Relaxed surfaces of CdBiPdPt (Cmcm)

Miller indices refer to the conventional cell with roughly a = 3.9 Å, b = 19.5 Å, c = 4.1 Å. A slab's termination, or an adsorbate's site, needn't be the most stable one. Unless it was free, the lattice is the bulk crystal's, which may come from another functional.

A (010) slab with H added as an adsorbate (Bi8Cd8HPd8Pt8), relaxed in RPBE with the first 16 atoms held:
33
Lattice="0 8.5937 0 -7.7777 -4.2968 0 0 0 21.9826" pbc="T T F"
Bi -3.889 -1.074 6.032
Bi -3.889 3.223 6.032
Bi 0 3.223 6.032
Bi 0 7.519 6.032
Pt -5.833 -3.223 6.634
Pt -5.833 1.074 6.634
Pt -1.944 1.074 6.634
Pt -1.944 5.371 6.634
Pd -5.833 -1.074 8.559
Pd -1.944 -1.074 8.559
Pd -5.833 3.223 8.559
Pd -1.944 3.223 8.559
Cd -3.889 1.074 8.717
Cd 0 1.074 8.717
Cd -3.889 5.371 8.717
Cd 0 5.371 8.717
Cd -7.759 -1.075 10.767
Cd -3.907 -1.075 10.768
Cd -3.886 3.222 10.776
Cd -0.003 7.519 10.774
Pd -5.832 -3.188 10.94
Pd -5.832 1.035 10.947
Pd -1.946 1.074 10.905
Pd -1.944 5.371 10.904
Pt -2.015 -1.073 12.829
Pt -5.836 3.222 12.841
Pt -1.87 3.224 12.829
Pt -5.833 -1.078 12.97
Bi -0.036 1.01 13.469
Bi -3.846 1.139 13.468
Bi -3.851 5.305 13.467
Bi -0.041 5.434 13.471
H -5.828 -1.074 14.556

A (010) slab with H added as an adsorbate (Bi8Cd8HPd8Pt8), relaxed in RPBE with the first 16 atoms held:
33
Lattice="0 8.5937 0 -7.7777 -4.2968 0 0 0 21.9826" pbc="T T F"
Bi -3.889 -1.074 6.032
Bi -3.889 3.223 6.032
Bi 0 3.223 6.032
Bi 0 7.519 6.032
Pt -5.833 -3.223 6.634
Pt -5.833 1.074 6.634
Pt -1.944 1.074 6.634
Pt -1.944 5.371 6.634
Pd -5.833 -1.074 8.559
Pd -1.944 -1.074 8.559
Pd -5.833 3.223 8.559
Pd -1.944 3.223 8.559
Cd -3.889 1.074 8.717
Cd 0 1.074 8.717
Cd -3.889 5.371 8.717
Cd 0 5.371 8.717
Pd -5.833 1.151 10.598
Cd -7.736 -1.046 10.838
Cd -3.93 -1.046 10.838
Cd -3.879 3.179 10.833
Cd -0.01 7.476 10.833
Pd -1.88 1.038 10.941
Pd -2.009 5.335 10.941
Pd -5.833 -3.209 11.329
H -5.833 -1.889 12.693
Pt -5.833 -0.227 12.886
Pt -5.833 2.779 12.895
Pt -1.84 3.126 12.909
Pt -2.049 7.423 12.909
Bi -0.087 0.739 13.506
Bi -3.801 5.035 13.506
Bi -3.589 1.108 13.925
Bi -0.3 5.405 13.925

A (010) slab with S added as an adsorbate (Bi8Cd8Pd8Pt8S), relaxed in RPBE with the first 16 atoms held:
33
Lattice="0 8.5937 0 -7.7777 -4.2968 0 0 0 21.9826" pbc="T T F"
Bi -3.889 -1.074 6.032
Bi -3.889 3.223 6.032
Bi 0 3.223 6.032
Bi 0 7.519 6.032
Pt -5.833 -3.223 6.634
Pt -5.833 1.074 6.634
Pt -1.944 1.074 6.634
Pt -1.944 5.371 6.634
Pd -5.833 -1.074 8.559
Pd -1.944 -1.074 8.559
Pd -5.833 3.223 8.559
Pd -1.944 3.223 8.559
Cd -3.889 1.074 8.717
Cd 0 1.074 8.717
Cd -3.889 5.371 8.717
Cd 0 5.371 8.717
Cd -3.907 -1.067 10.805
Cd -7.759 3.229 10.804
Cd -3.838 3.21 10.782
Cd -0.046 3.211 10.777
Pd -1.945 5.376 10.814
Pd -5.867 1.066 10.888
Pd -5.795 5.363 10.891
Pd -1.944 1.063 11.082
Pt -5.97 -1.102 12.839
Pt -5.704 3.194 12.834
Pt -1.934 3.558 12.901
Pt -1.94 7.345 12.861
Bi -3.81 0.977 13.511
Bi -0.093 0.984 13.52
Bi -7.592 1.164 13.599
Bi -4.07 5.456 13.582
S -1.948 2.478 14.988

A (010) slab with S added as an adsorbate (Bi8Cd8Pd8Pt8S), relaxed in RPBE with the first 16 atoms held:
33
Lattice="0 8.5937 0 -7.7777 -4.2968 0 0 0 21.9826" pbc="T T F"
Bi -3.889 -1.074 6.032
Bi -3.889 3.223 6.032
Bi 0 3.223 6.032
Bi 0 7.519 6.032
Pt -5.833 -3.223 6.634
Pt -5.833 1.074 6.634
Pt -1.944 1.074 6.634
Pt -1.944 5.371 6.634
Pd -5.833 -1.074 8.559
Pd -1.944 -1.074 8.559
Pd -5.833 3.223 8.559
Pd -1.944 3.223 8.559
Cd -3.889 1.074 8.717
Cd 0 1.074 8.717
Cd -3.889 5.371 8.717
Cd 0 5.371 8.717
Cd -3.935 3.223 10.721
Cd -0.085 7.519 10.678
Cd -7.654 -1.074 10.844
Cd -3.753 -1.074 10.833
Pd -1.939 1.091 10.899
Pd -1.939 5.354 10.899
Pd -5.802 1.081 10.975
Pd -5.802 5.364 10.975
Pt -1.967 3.223 12.756
Pt -5.486 -1.074 12.979
Pt -6.466 3.223 12.975
Pt -1.608 7.519 13.099
Bi -4.22 1.507 13.481
Bi -4.22 4.938 13.481
Bi -0.07 1.284 13.622
Bi -0.07 5.161 13.622
S -3.487 -1.074 14.473

A (010) slab with S added as an adsorbate (Bi8Cd8Pd8Pt8S), relaxed in RPBE with the first 16 atoms held:
33
Lattice="0 8.5937 0 -7.7777 -4.2968 0 0 0 21.9826" pbc="T T F"
Bi -3.889 -1.074 6.032
Bi -3.889 3.223 6.032
Bi 0 3.223 6.032
Bi 0 7.519 6.032
Pt -5.833 -3.223 6.634
Pt -5.833 1.074 6.634
Pt -1.944 1.074 6.634
Pt -1.944 5.371 6.634
Pd -5.833 -1.074 8.559
Pd -1.944 -1.074 8.559
Pd -5.833 3.223 8.559
Pd -1.944 3.223 8.559
Cd -3.889 1.074 8.717
Cd 0 1.074 8.717
Cd -3.889 5.371 8.717
Cd 0 5.371 8.717
Cd -3.886 -1.074 10.74
Cd -0.003 3.223 10.74
Cd -3.871 3.223 10.841
Cd -0.018 7.519 10.841
Pd -5.833 1.098 10.894
Pd -1.944 1.074 10.915
Pd -5.833 5.347 10.894
Pd -1.944 5.371 10.915
Pt -5.833 -1.074 12.735
Pt -2.071 -1.074 12.848
Pt -1.818 3.223 12.848
Pt -5.833 3.223 12.897
Bi -7.775 -3.219 13.606
Bi -7.775 1.071 13.606
Bi -3.891 1.071 13.606
Bi -3.891 5.375 13.606
S -5.833 -1.074 15.062
